Relaxed structures from a DFT study of S substituting for Al at the metastable form of the coincidence interface of IrAl(110) with O-terminated α-quartz SiO2(0001)

They can include metastable forms and reference structures, such as a clean host or a free molecule. Learned potentials proposed many of the starting structures, and made any amorphous part.

A slab (Al62Ir63O72SSi30), relaxed in r2SCAN with the first 38 atoms held:
228
Lattice="0 8.4671 0 -14.9678 0 0 0 0 36.99" pbc="T T F"
Si -12.256 1.557 15.006
Si -9.775 5.786 15.06
Si -14.774 5.717 15.226
Si -7.332 1.705 15.258
Si -2.222 1.683 15.301
Si -4.748 5.97 15.283
O -13.635 0.93 15.491
O -1.036 4.882 15.821
O -11.019 5.281 15.92
O -5.954 1.797 16.132
O -8.52 5.962 16.1
O -3.39 6.124 16.163
O -8.517 1.455 16.341
O -11.308 1.643 16.339
O -3.344 1.231 16.429
O -0.981 1.627 16.401
O -5.862 5.511 16.428
O -13.757 5.891 16.5
Al -14.227 0.885 17.113
Al -2.142 5.131 17.144
Al -4.931 0.855 17.307
Al -7.631 5.021 17.32
Al -10.831 0.613 17.726
Al -10.921 5.033 17.654
Al -1.972 0.691 17.846
Al -7.91 0.736 17.88
Al -13.835 4.81 17.919
Ir -12.252 2.88 18.032
Al -4.904 4.964 17.968
Ir -9.26 7.102 18.038
Ir -6.34 2.924 18.108
Ir -0.523 2.973 18.095
Ir -9.247 3.054 18.079
Ir -3.344 3.057 18.126
Ir -12.515 7.248 18.087
Ir -3.443 7.165 18.106
Ir -0.326 7.245 18.101
Ir -6.288 7.28 18.102
O -8.825 2.951 6.511
O -11.393 7.229 6.538
O -6.109 7.231 6.506
O -13.981 2.893 6.642
O -3.605 3.049 6.627
O -1.385 7.302 6.617
O -4.645 2.227 7.549
O -7.115 6.482 7.524
O -12.214 6.389 7.646
O -2.3 6.431 7.622
O -9.701 2.216 7.651
O -14.851 2.11 7.753
Si -8.729 3.463 8.041
Si -11.305 7.662 8.094
Si -6.169 7.695 8.052
Si -13.901 3.359 8.189
Si -3.754 3.425 8.192
Si -1.387 7.649 8.197
O -6.809 0.614 8.502
O -9.348 4.848 8.515
O -12.013 0.506 8.651
O -14.561 4.718 8.695
O -4.457 4.767 8.685
O -2.091 0.485 8.783
O -7.457 3.129 8.978
O -9.995 7.359 8.99
O -12.625 3.031 9.117
O -5.003 7.325 9.104
O -0.149 7.267 9.156
O -2.622 3.029 9.272
Si -6.963 1.738 9.641
Si -9.467 5.979 9.655
Si -12.073 1.657 9.776
Si -14.564 5.89 9.801
Si -4.51 5.942 9.782
Si -2.113 1.63 9.911
O -10.605 1.929 10.392
O -5.557 2.005 10.403
O -13.079 6.162 10.367
O -8.035 6.237 10.366
O -3.054 6.184 10.441
O -0.651 1.862 10.55
O -8.054 1.228 10.714
O -10.539 5.473 10.754
O -13.095 1.181 10.942
O -0.588 5.446 11.012
O -5.549 5.53 10.953
O -3.147 1.181 11.082
Si -9.486 1.392 11.431
Si -11.977 5.677 11.452
Si -7.044 5.705 11.533
Si -4.632 1.498 11.632
Si -2.055 5.717 11.627
Si -14.517 1.445 11.661
O -9.902 8.417 12.017
O -12.433 4.271 12.089
O -7.54 4.275 12.091
O -5.274 0.185 12.31
O -2.62 4.382 12.342
O -0.016 0.108 12.435
O -9.354 2.455 12.638
O -11.879 6.801 12.604
O -14.396 2.652 12.725
O -1.999 6.883 12.741
O -4.548 2.644 12.771
O -7.026 6.761 12.763
Si -10.858 7.892 13.215
Si -13.34 3.731 13.311
Si -8.477 3.651 13.254
Si -6.182 7.95 13.445
Si -3.588 3.737 13.457
Si -1.028 7.92 13.506
O -11.647 0.684 13.802
O -9.444 4.783 13.837
O -14.136 4.961 13.961
O -7.189 0.519 14.159
O -1.986 0.582 14.169
O -4.54 4.838 14.159
O -12.412 3.056 14.43
O -9.993 7.245 14.4
O -7.553 3.095 14.464
O -2.668 3.043 14.6
O -5.19 7.351 14.59
O -0.245 7.177 14.693
Ir -9.377 0.668 20.043
Al -13.835 2.767 19.981
Al -10.84 2.794 20.022
Ir -12.361 4.904 20.05
Al -10.866 7.02 19.956
Al -7.859 7.014 20.048
Al -1.868 7.023 20.029
Ir -12.34 0.677 20.081
Ir -6.377 0.693 20.104
Ir -3.38 0.685 20.085
Ir -0.394 0.715 20.099
Al -7.86 2.806 20.062
Al -4.866 2.782 20.081
Al -1.892 2.815 20.119
Ir -9.38 4.922 20.068
Ir -6.381 4.919 20.088
Ir -3.365 4.939 20.132
Ir -0.372 4.91 20.083
Al -13.87 7.044 20.098
Al -4.873 7.047 20.108
Al -13.839 0.694 22.146
Al -10.88 0.684 22.134
Al -7.876 0.686 22.134
Al -1.882 0.692 22.147
Al -13.858 4.91 22.133
Al -10.856 4.916 22.122
Al -7.894 4.918 22.134
Al -4.877 4.921 22.146
Al -4.876 0.687 22.16
Ir -12.36 2.803 22.181
Ir -9.375 2.781 22.166
Ir -6.373 2.799 22.199
Ir -3.385 2.8 22.213
Ir -0.37 2.793 22.212
Al -1.86 4.919 22.169
Ir -12.352 7.015 22.169
Ir -9.377 7.041 22.162
Ir -6.385 7.028 22.187
Ir -3.365 7.033 22.206
Ir -0.386 7.041 22.194
Ir -9.375 4.901 24.242
Ir -12.352 0.67 24.28
Ir -9.371 0.683 24.266
Ir -6.385 0.671 24.267
Ir -3.379 0.671 24.279
Ir -0.371 0.677 24.291
Al -13.848 2.794 24.333
Al -10.872 2.792 24.304
Al -7.873 2.793 24.27
Al -4.87 2.793 24.33
Al -1.879 2.793 24.304
Ir -12.354 4.913 24.266
Ir -6.382 4.912 24.259
Ir -3.374 4.913 24.275
Ir -0.372 4.911 24.291
Al -13.845 7.031 24.281
Al -10.845 7.031 24.266
Al -7.895 7.032 24.285
Al -4.894 7.031 24.267
Al -1.86 7.032 24.315
Ir -12.318 7.036 26.321
Ir -9.386 7.017 26.341
Ir -3.423 7.042 26.327
Al -7.89 0.671 26.418
Al -4.929 0.699 26.403
Al -1.868 0.674 26.392
Ir -12.347 2.793 26.377
Ir -9.332 2.826 26.351
Ir -6.406 2.8 26.367
Ir -3.363 2.783 26.404
Ir -0.413 2.801 26.419
Al -13.822 4.905 26.432
Al -10.877 4.903 26.413
Al -7.881 4.936 26.378
Al -4.889 4.9 26.356
Al -1.885 4.917 26.408
Ir -6.38 7.039 26.354
Ir -0.333 7.029 26.389
Al -13.844 0.69 26.47
Al -10.833 0.697 26.454
Ir -9.314 0.535 28.439
Ir -3.419 0.661 28.423
Ir -9.344 5.041 28.411
Ir -6.398 4.951 28.391
Ir -3.411 4.952 28.404
Ir -0.402 5.035 28.45
Al -2.022 7.024 28.423
Ir -6.347 0.624 28.531
Ir -0.475 0.554 28.49
Ir -12.341 0.848 28.48
Ir -12.346 4.762 28.468
Al -4.902 6.967 28.543
Al -4.911 2.851 28.56
Al -7.822 7.041 28.641
Al -14.246 2.781 28.714
Al -10.415 2.776 28.702
Ir -13.592 7.038 28.672
Al -10.973 7.035 28.671
Ir -7.882 2.735 28.825
Ir -1.884 2.811 29.058
S -12.305 2.827 30.016
Al -7.883 4.536 30.344
Al -1.932 4.843 30.378
Al -0.177 7.109 30.448
Al -4.848 0.612 30.475
Al -2.002 0.836 30.496

A slab (Al63Ir63O72Si30), relaxed in r2SCAN with the first 38 atoms held:
228
Lattice="0 8.4671 0 -14.9678 0 0 0 0 36.99" pbc="T T F"
Si -12.256 1.557 15.006
Si -9.775 5.786 15.06
Si -14.774 5.717 15.226
Si -7.332 1.705 15.258
Si -2.222 1.683 15.301
Si -4.748 5.97 15.283
O -13.635 0.93 15.491
O -1.036 4.882 15.821
O -11.019 5.281 15.92
O -5.954 1.797 16.132
O -8.52 5.962 16.1
O -3.39 6.124 16.163
O -8.517 1.455 16.341
O -11.308 1.643 16.339
O -3.344 1.231 16.429
O -0.981 1.627 16.401
O -5.862 5.511 16.428
O -13.757 5.891 16.5
Al -14.227 0.885 17.113
Al -2.142 5.131 17.144
Al -4.931 0.855 17.307
Al -7.631 5.021 17.32
Al -10.831 0.613 17.726
Al -10.921 5.033 17.654
Al -1.972 0.691 17.846
Al -7.91 0.736 17.88
Al -13.835 4.81 17.919
Ir -12.252 2.88 18.032
Al -4.904 4.964 17.968
Ir -9.26 7.102 18.038
Ir -6.34 2.924 18.108
Ir -0.523 2.973 18.095
Ir -9.247 3.054 18.079
Ir -3.344 3.057 18.126
Ir -12.515 7.248 18.087
Ir -3.443 7.165 18.106
Ir -0.326 7.245 18.101
Ir -6.288 7.28 18.102
O -8.826 2.95 6.511
O -11.392 7.229 6.538
O -6.11 7.227 6.506
O -13.981 2.893 6.642
O -3.602 3.051 6.626
O -1.386 7.301 6.617
O -4.643 2.227 7.545
O -7.115 6.479 7.526
O -12.214 6.388 7.644
O -2.3 6.429 7.621
O -9.701 2.214 7.651
O -14.851 2.11 7.752
Si -8.73 3.461 8.041
Si -11.305 7.66 8.094
Si -6.169 7.693 8.052
Si -13.902 3.358 8.189
Si -3.753 3.425 8.191
Si -1.387 7.647 8.196
O -6.808 0.612 8.5
O -9.349 4.845 8.516
O -12.014 0.504 8.652
O -14.561 4.716 8.696
O -4.458 4.765 8.687
O -2.091 0.483 8.783
O -7.457 3.127 8.977
O -9.995 7.357 8.989
O -12.625 3.029 9.116
O -5.002 7.323 9.103
O -0.149 7.265 9.155
O -2.621 3.028 9.272
Si -6.962 1.736 9.64
Si -9.467 5.978 9.655
Si -12.072 1.656 9.776
Si -14.562 5.89 9.8
Si -4.509 5.941 9.782
Si -2.112 1.629 9.911
O -10.603 1.928 10.39
O -5.556 2.003 10.401
O -13.076 6.161 10.365
O -8.033 6.236 10.364
O -3.051 6.182 10.439
O -0.65 1.86 10.548
O -8.053 1.226 10.713
O -10.537 5.473 10.756
O -13.093 1.181 10.944
O -0.585 5.447 11.014
O -5.547 5.532 10.955
O -3.146 1.18 11.082
Si -9.485 1.391 11.43
Si -11.976 5.677 11.452
Si -7.043 5.705 11.532
Si -4.63 1.499 11.631
Si -2.054 5.718 11.627
Si -14.515 1.445 11.661
O -9.902 8.417 12.017
O -12.433 4.271 12.089
O -7.539 4.276 12.092
O -5.273 0.187 12.312
O -2.617 4.383 12.343
O -0.015 0.109 12.437
O -9.353 2.455 12.636
O -11.88 6.802 12.604
O -14.397 2.653 12.725
O -1.999 6.885 12.739
O -4.547 2.647 12.767
O -7.027 6.763 12.761
Si -10.858 7.892 13.214
Si -13.34 3.731 13.31
Si -8.476 3.652 13.254
Si -6.182 7.951 13.445
Si -3.587 3.738 13.456
Si -1.028 7.921 13.506
O -11.646 0.684 13.802
O -9.444 4.782 13.838
O -14.136 4.961 13.961
O -7.19 0.518 14.16
O -1.987 0.581 14.169
O -4.54 4.838 14.159
O -12.412 3.055 14.429
O -9.993 7.245 14.398
O -7.552 3.094 14.463
O -2.669 3.042 14.599
O -5.191 7.35 14.589
O -0.246 7.177 14.692
Ir -9.374 0.67 20.044
Al -13.836 2.768 19.978
Al -10.838 2.796 20.021
Ir -12.36 4.906 20.046
Al -10.863 7.021 19.956
Al -7.858 7.015 20.05
Al -1.871 7.023 20.027
Ir -12.338 0.678 20.075
Ir -6.377 0.694 20.108
Ir -3.382 0.686 20.086
Ir -0.398 0.716 20.096
Al -7.858 2.807 20.063
Al -4.866 2.784 20.083
Al -1.896 2.816 20.119
Ir -9.376 4.923 20.071
Ir -6.379 4.92 20.092
Ir -3.368 4.939 20.134
Ir -0.375 4.911 20.08
Al -13.871 7.045 20.096
Al -4.874 7.048 20.11
Al -13.841 0.696 22.135
Al -10.877 0.684 22.127
Al -7.874 0.687 22.139
Al -1.888 0.694 22.146
Al -13.862 4.91 22.124
Al -10.853 4.917 22.119
Al -7.891 4.92 22.139
Al -4.875 0.689 22.165
Ir -12.359 2.806 22.168
Ir -9.371 2.784 22.172
Ir -6.371 2.802 22.206
Ir -3.386 2.802 22.219
Ir -0.375 2.795 22.208
Al -4.877 4.923 22.153
Al -1.865 4.92 22.17
Ir -12.352 7.014 22.163
Ir -9.375 7.042 22.166
Ir -6.384 7.029 22.195
Ir -3.367 7.035 22.211
Ir -0.391 7.042 22.188
Ir -12.354 0.679 24.253
Ir -9.372 0.681 24.269
Ir -6.381 0.674 24.276
Ir -3.378 0.674 24.288
Ir -0.377 0.68 24.282
Al -13.854 2.794 24.32
Al -10.868 2.79 24.295
Al -7.871 2.794 24.276
Al -4.87 2.796 24.344
Al -1.879 2.796 24.313
Ir -12.355 4.906 24.255
Ir -9.375 4.908 24.258
Ir -6.383 4.915 24.272
Ir -3.374 4.915 24.286
Ir -0.373 4.911 24.287
Al -13.855 7.033 24.256
Al -10.845 7.035 24.261
Al -7.892 7.036 24.291
Al -4.892 7.033 24.276
Al -1.863 7.034 24.32
Ir -3.42 7.046 26.34
Ir -12.345 7.059 26.279
Al -13.859 0.69 26.434
Al -7.874 0.676 26.421
Al -4.919 0.703 26.415
Al -1.857 0.678 26.405
Ir -12.348 2.767 26.367
Ir -9.331 2.794 26.36
Ir -6.41 2.798 26.385
Ir -3.355 2.788 26.418
Ir -0.406 2.804 26.43
Al -13.818 4.904 26.415
Al -10.89 4.902 26.395
Al -7.888 4.934 26.386
Al -4.887 4.902 26.373
Al -1.876 4.919 26.422
Ir -9.393 7.047 26.367
Ir -6.383 7.044 26.366
Ir -0.326 7.032 26.378
Al -10.858 0.696 26.451
Ir -3.4 0.665 28.439
Ir -12.366 4.733 28.433
Ir -9.366 5.017 28.404
Ir -6.411 4.958 28.402
Ir -3.4 4.962 28.419
Al -1.987 7.033 28.42
Ir -9.374 0.569 28.516
Ir -6.351 0.644 28.538
Ir -0.421 0.573 28.494
Ir -12.374 0.891 28.535
Ir -0.365 5.028 28.453
Al -10.643 2.849 28.592
Al -4.904 2.865 28.567
Al -10.996 6.958 28.575
Al -4.902 6.976 28.558
Al -7.849 7.052 28.624
Al -14.071 2.803 28.701
Ir -13.562 7.024 28.695
Ir -7.914 2.761 28.834
Ir -1.832 2.82 29.038
Al -10.85 0.664 30.415
Al -7.893 4.57 30.352
Al -1.91 4.84 30.38
Al -4.839 0.63 30.475
Al -1.958 0.855 30.491
Al -0.161 7.107 30.461

A slab (Al62Ir63O72SSi30), relaxed in r2SCAN with the first 38 atoms held:
228
Lattice="0 8.4671 0 -14.9678 0 0 0 0 36.99" pbc="T T F"
Si -12.256 1.557 15.006
Si -9.775 5.786 15.06
Si -14.774 5.717 15.226
Si -7.332 1.705 15.258
Si -2.222 1.683 15.301
Si -4.748 5.97 15.283
O -13.635 0.93 15.491
O -1.036 4.882 15.821
O -11.019 5.281 15.92
O -5.954 1.797 16.132
O -8.52 5.962 16.1
O -3.39 6.124 16.163
O -8.517 1.455 16.341
O -11.308 1.643 16.339
O -3.344 1.231 16.429
O -0.981 1.627 16.401
O -5.862 5.511 16.428
O -13.757 5.891 16.5
Al -14.227 0.885 17.113
Al -2.142 5.131 17.144
Al -4.931 0.855 17.307
Al -7.631 5.021 17.32
Al -10.831 0.613 17.726
Al -10.921 5.033 17.654
Al -1.972 0.691 17.846
Al -7.91 0.736 17.88
Al -13.835 4.81 17.919
Ir -12.252 2.88 18.032
Al -4.904 4.964 17.968
Ir -9.26 7.102 18.038
Ir -6.34 2.924 18.108
Ir -0.523 2.973 18.095
Ir -9.247 3.054 18.079
Ir -3.344 3.057 18.126
Ir -12.515 7.248 18.087
Ir -3.443 7.165 18.106
Ir -0.326 7.245 18.101
Ir -6.288 7.28 18.102
O -8.825 2.951 6.511
O -11.393 7.23 6.539
O -6.109 7.23 6.506
O -13.981 2.893 6.643
O -3.603 3.051 6.627
O -1.386 7.301 6.618
O -4.643 2.227 7.546
O -7.116 6.483 7.525
O -12.214 6.389 7.647
O -2.3 6.429 7.623
O -9.701 2.216 7.652
O -14.851 2.111 7.753
Si -8.729 3.463 8.042
Si -11.305 7.662 8.095
Si -6.169 7.696 8.053
Si -13.902 3.359 8.19
Si -3.754 3.425 8.192
Si -1.388 7.648 8.198
O -6.807 0.615 8.501
O -9.348 4.848 8.516
O -12.014 0.506 8.653
O -14.561 4.718 8.695
O -4.459 4.766 8.686
O -2.093 0.484 8.783
O -7.457 3.129 8.979
O -9.994 7.359 8.99
O -12.626 3.031 9.118
O -5.003 7.324 9.105
O -0.15 7.267 9.157
O -2.622 3.029 9.273
Si -6.963 1.738 9.642
Si -9.467 5.979 9.655
Si -12.073 1.657 9.777
Si -14.564 5.89 9.801
Si -4.51 5.942 9.783
Si -2.114 1.63 9.912
O -10.604 1.929 10.392
O -5.557 2.005 10.404
O -13.079 6.162 10.367
O -8.035 6.237 10.367
O -3.053 6.183 10.441
O -0.651 1.859 10.549
O -8.054 1.227 10.714
O -10.539 5.473 10.755
O -13.094 1.182 10.944
O -0.587 5.445 11.013
O -5.549 5.531 10.955
O -3.147 1.18 11.083
Si -9.485 1.391 11.431
Si -11.977 5.677 11.453
Si -7.044 5.705 11.533
Si -4.632 1.498 11.632
Si -2.055 5.717 11.628
Si -14.516 1.445 11.661
O -9.902 8.416 12.017
O -12.433 4.271 12.089
O -7.54 4.275 12.092
O -5.274 0.185 12.31
O -2.62 4.382 12.343
O -0.015 0.108 12.437
O -9.353 2.454 12.638
O -11.879 6.801 12.605
O -14.398 2.653 12.725
O -1.999 6.884 12.74
O -4.548 2.644 12.771
O -7.026 6.76 12.764
Si -10.858 7.892 13.215
Si -13.34 3.731 13.311
Si -8.476 3.651 13.255
Si -6.182 7.95 13.446
Si -3.587 3.737 13.457
Si -1.028 7.92 13.507
O -11.646 0.684 13.802
O -9.444 4.783 13.838
O -14.136 4.962 13.961
O -7.189 0.519 14.16
O -1.987 0.582 14.169
O -4.54 4.838 14.159
O -12.412 3.055 14.429
O -9.993 7.245 14.4
O -7.552 3.095 14.465
O -2.668 3.043 14.601
O -5.19 7.351 14.59
O -0.246 7.177 14.693
Ir -9.374 0.667 20.045
Al -13.834 2.767 19.976
Al -10.837 2.794 20.02
Ir -12.359 4.905 20.045
Al -10.864 7.019 19.958
Al -1.869 7.023 20.029
Ir -12.338 0.676 20.075
Ir -6.377 0.693 20.108
Ir -3.383 0.685 20.087
Ir -0.398 0.716 20.094
Al -7.859 2.806 20.062
Al -4.868 2.784 20.082
Al -1.897 2.816 20.117
Ir -9.376 4.922 20.071
Ir -6.381 4.921 20.091
Ir -3.369 4.94 20.133
Ir -0.375 4.91 20.078
Al -13.87 7.044 20.098
Al -7.86 7.015 20.054
Al -4.876 7.048 20.111
Al -13.84 0.691 22.134
Al -10.877 0.679 22.128
Al -7.877 0.684 22.138
Al -1.884 0.691 22.145
Al -13.859 4.911 22.12
Al -10.851 4.917 22.115
Al -7.892 4.921 22.14
Al -4.881 4.924 22.149
Al -4.879 0.688 22.166
Ir -12.357 2.799 22.166
Ir -9.37 2.78 22.17
Ir -6.375 2.802 22.205
Ir -3.388 2.802 22.214
Ir -0.373 2.792 22.202
Al -1.865 4.923 22.162
Ir -12.351 7.013 22.168
Ir -9.377 7.038 22.175
Ir -6.385 7.029 22.2
Ir -3.37 7.036 22.213
Ir -0.388 7.044 22.189
Ir -12.348 4.9 24.243
Ir -12.354 0.667 24.261
Ir -9.375 0.677 24.267
Ir -6.387 0.676 24.276
Ir -3.38 0.68 24.285
Ir -0.37 0.674 24.284
Al -13.851 2.79 24.306
Al -10.861 2.789 24.293
Al -7.875 2.795 24.282
Al -4.88 2.797 24.334
Al -1.876 2.795 24.3
Ir -9.372 4.904 24.255
Ir -6.381 4.918 24.273
Ir -3.38 4.911 24.277
Ir -0.375 4.914 24.27
Al -13.839 7.028 24.277
Al -10.866 7.03 24.29
Al -7.901 7.037 24.303
Al -4.882 7.036 24.291
Al -1.865 7.034 24.315
Ir -12.353 2.776 26.348
Al -13.818 0.682 26.441
Al -10.862 0.684 26.43
Al -7.888 0.672 26.438
Al -4.925 0.701 26.396
Al -1.854 0.678 26.382
Ir -9.329 2.789 26.366
Ir -6.403 2.804 26.39
Ir -3.362 2.796 26.413
Ir -0.41 2.814 26.397
Al -13.814 4.898 26.369
Al -10.874 4.898 26.39
Al -7.884 4.933 26.379
Al -4.881 4.916 26.379
Al -1.894 4.931 26.384
Ir -12.359 7.016 26.37
Ir -9.405 7.038 26.375
Ir -0.334 7.025 26.382
Ir -6.381 7.052 26.368
Ir -3.394 7.051 26.359
Ir -3.414 0.635 28.407
Ir -0.422 0.643 28.447
Ir -9.344 5.044 28.402
Ir -6.403 4.99 28.403
Ir -3.374 5.015 28.426
Ir -0.353 4.958 28.402
Ir -9.43 0.717 28.491
Ir -6.328 0.663 28.533
Ir -12.264 0.907 28.501
Ir -12.407 4.739 28.45
Al -1.849 7.043 28.541
Al -13.971 2.75 28.612
Al -4.894 2.897 28.561
Al -4.907 6.992 28.572
Al -7.894 7.12 28.591
Al -10.669 2.924 28.661
Al -11.078 6.859 28.739
Ir -7.89 2.79 28.813
Ir -1.899 2.809 28.84
Ir -13.775 7.127 28.762
S -10.893 0.019 30.273
Al -1.996 1.008 30.42
Al -7.899 4.592 30.35
Al -1.879 4.635 30.363
Al -13.809 5.413 30.385
Al -4.834 0.662 30.486

A slab (Al62Ir63O72SSi30), relaxed in r2SCAN with the first 38 atoms held:
228
Lattice="0 8.4671 0 -14.9678 0 0 0 0 36.99" pbc="T T F"
Si -12.256 1.557 15.006
Si -9.775 5.786 15.06
Si -14.774 5.717 15.226
Si -7.332 1.705 15.258
Si -2.222 1.683 15.301
Si -4.748 5.97 15.283
O -13.635 0.93 15.491
O -1.036 4.882 15.821
O -11.019 5.281 15.92
O -5.954 1.797 16.132
O -8.52 5.962 16.1
O -3.39 6.124 16.163
O -8.517 1.455 16.341
O -11.308 1.643 16.339
O -3.344 1.231 16.429
O -0.981 1.627 16.401
O -5.862 5.511 16.428
O -13.757 5.891 16.5
Al -14.227 0.885 17.113
Al -2.142 5.131 17.144
Al -4.931 0.855 17.307
Al -7.631 5.021 17.32
Al -10.831 0.613 17.726
Al -10.921 5.033 17.654
Al -1.972 0.691 17.846
Al -7.91 0.736 17.88
Al -13.835 4.81 17.919
Ir -12.252 2.88 18.032
Al -4.904 4.964 17.968
Ir -9.26 7.102 18.038
Ir -6.34 2.924 18.108
Ir -0.523 2.973 18.095
Ir -9.247 3.054 18.079
Ir -3.344 3.057 18.126
Ir -12.515 7.248 18.087
Ir -3.443 7.165 18.106
Ir -0.326 7.245 18.101
Ir -6.288 7.28 18.102
O -8.823 2.95 6.511
O -11.39 7.227 6.539
O -6.104 7.232 6.504
O -13.979 2.892 6.642
O -3.598 3.052 6.626
O -1.383 7.304 6.617
O -4.641 2.228 7.544
O -7.112 6.484 7.521
O -12.212 6.388 7.647
O -2.298 6.431 7.62
O -9.7 2.217 7.652
O -14.85 2.11 7.752
Si -8.727 3.464 8.041
Si -11.304 7.662 8.094
Si -6.166 7.697 8.05
Si -13.901 3.359 8.189
Si -3.752 3.426 8.19
Si -1.386 7.649 8.196
O -6.805 0.616 8.499
O -9.344 4.851 8.512
O -12.013 0.507 8.649
O -14.562 4.718 8.694
O -4.457 4.767 8.685
O -2.09 0.485 8.784
O -7.456 3.129 8.978
O -9.994 7.36 8.991
O -12.625 3.031 9.118
O -5.002 7.325 9.104
O -0.148 7.266 9.155
O -2.621 3.029 9.273
Si -6.962 1.738 9.64
Si -9.466 5.979 9.654
Si -12.072 1.656 9.775
Si -14.563 5.89 9.8
Si -4.509 5.942 9.782
Si -2.112 1.63 9.912
O -10.604 1.928 10.391
O -5.556 2.005 10.403
O -13.077 6.16 10.365
O -8.033 6.237 10.366
O -3.052 6.183 10.44
O -0.65 1.861 10.55
O -8.053 1.226 10.712
O -10.537 5.471 10.753
O -13.094 1.179 10.942
O -0.585 5.446 11.013
O -5.547 5.531 10.954
O -3.146 1.18 11.082
Si -9.484 1.392 11.43
Si -11.975 5.676 11.451
Si -7.043 5.705 11.532
Si -4.63 1.499 11.632
Si -2.054 5.718 11.627
Si -14.515 1.445 11.66
O -9.9 8.417 12.018
O -12.431 4.271 12.09
O -7.538 4.275 12.092
O -5.273 0.186 12.311
O -2.618 4.383 12.343
O -0.015 0.108 12.437
O -9.352 2.456 12.636
O -11.877 6.802 12.602
O -14.395 2.652 12.724
O -1.998 6.884 12.74
O -4.547 2.646 12.77
O -7.025 6.761 12.762
Si -10.857 7.893 13.215
Si -13.339 3.731 13.311
Si -8.476 3.652 13.254
Si -6.181 7.95 13.446
Si -3.587 3.738 13.457
Si -1.028 7.921 13.506
O -11.646 0.685 13.802
O -9.443 4.784 13.837
O -14.136 4.962 13.961
O -7.189 0.519 14.159
O -1.986 0.582 14.169
O -4.54 4.839 14.159
O -12.412 3.056 14.43
O -9.994 7.246 14.4
O -7.553 3.095 14.464
O -2.668 3.043 14.6
O -5.19 7.351 14.591
O -0.246 7.177 14.693
Ir -9.385 0.673 20.04
Al -13.836 2.772 19.985
Al -10.847 2.797 20.025
Al -10.871 7.024 19.96
Al -7.866 7.018 20.049
Al -1.863 7.027 20.032
Ir -12.346 0.681 20.084
Ir -6.377 0.697 20.096
Ir -3.373 0.688 20.081
Ir -0.392 0.72 20.102
Al -7.866 2.81 20.059
Al -4.861 2.788 20.079
Al -1.887 2.819 20.121
Ir -12.364 4.907 20.053
Ir -9.387 4.925 20.067
Ir -6.383 4.923 20.082
Ir -3.359 4.943 20.128
Ir -0.37 4.913 20.084
Al -13.871 7.048 20.103
Al -4.87 7.05 20.105
Al -10.896 0.688 22.14
Al -7.885 0.69 22.115
Al -4.867 0.694 22.139
Al -13.863 4.917 22.138
Al -10.864 4.922 22.125
Al -7.9 4.926 22.122
Al -4.874 4.928 22.134
Al -13.842 0.698 22.157
Al -1.872 0.697 22.155
Ir -12.366 2.81 22.192
Ir -9.384 2.787 22.167
Ir -6.377 2.807 22.184
Ir -3.375 2.806 22.208
Ir -0.366 2.8 22.224
Al -1.855 4.927 22.169
Ir -12.36 7.018 22.185
Ir -9.391 7.046 22.164
Ir -6.383 7.034 22.177
Ir -3.359 7.04 22.203
Ir -0.384 7.047 22.202
Ir -9.375 0.684 24.247
Ir -6.38 0.679 24.228
Ir -9.382 4.916 24.239
Ir -6.387 4.925 24.239
Ir -12.368 0.683 24.294
Ir -3.383 0.684 24.264
Ir -0.364 0.68 24.309
Al -10.881 2.794 24.323
Al -7.881 2.807 24.252
Al -4.882 2.807 24.296
Al -1.849 2.801 24.334
Ir -12.367 4.915 24.281
Ir -3.371 4.914 24.261
Ir -0.364 4.926 24.3
Al -13.856 7.046 24.32
Al -10.886 7.044 24.301
Al -7.896 7.037 24.26
Al -4.874 7.034 24.263
Al -1.855 7.04 24.33
Al -13.854 2.79 24.379
Al -7.84 0.681 26.324
Ir -6.407 2.814 26.345
Al -4.892 4.919 26.331
Ir -9.375 7.042 26.338
Ir -6.378 7.044 26.327
Ir -3.411 7.042 26.339
Al -10.826 0.695 26.415
Al -4.944 0.701 26.352
Al -1.9 0.689 26.355
Ir -12.31 2.77 26.429
Ir -9.309 2.812 26.351
Ir -3.396 2.808 26.374
Al -13.834 4.878 26.445
Al -10.859 4.925 26.364
Al -7.877 4.939 26.358
Al -1.902 4.933 26.393
Ir -12.378 7.084 26.391
Ir -0.359 7.054 26.437
Ir -0.427 2.808 26.461
Al -13.86 0.74 26.62
Ir -9.203 0.618 28.394
Ir -3.509 0.63 28.36
Ir -12.307 4.904 28.404
Ir -0.418 4.945 28.444
Ir -9.328 5.022 28.394
Ir -6.388 4.978 28.377
Ir -3.455 5.012 28.406
Ir -6.371 0.65 28.477
Al -4.934 2.849 28.518
Ir -0.703 0.61 28.564
Al -10.706 2.906 28.567
Al -10.917 6.98 28.571
Al -4.933 7.008 28.561
Al -1.924 6.989 28.565
Al -7.834 7.052 28.605
Ir -12.028 0.743 28.675
Ir -7.867 2.791 28.822
Ir -2.032 2.828 28.768
Ir -13.788 7.102 28.928
S -13.893 0.634 29.965
Al -7.864 4.598 30.347
Al -13.774 5.14 30.32
Al -10.364 0.74 30.45
Al -1.961 4.581 30.36
Al -4.939 0.677 30.458
Al -2.294 1.159 30.494
